Relaxed crystal structures

MnVO4 (Cmmm), relaxed in r2SCAN:
{"group": "Cmmm", "cell": {"a": 6.275, "b": 6.327, "c": 2.874}, "sites": [["Mn", "2a", 0, 0, 0], ["V", "2c", 0.5, 0, 0.5], ["O", "4h", 0.1969, 0, 0.5], ["O", "4i", 0, 0.3027, 0]]}

MnNbO4 (I41md), relaxed in PBE+U:
{"group": "I4_1md", "cell": {"a": 6.824, "c": 5.999}, "sites": [["Mn", "4a", 0, 0, 0], ["Nb", "4a", 0, 0, 0.5069], ["O", "8b", 0, 0.3164, 0.0005], ["O", "8b", 0, 0.3031, 0.501]]}
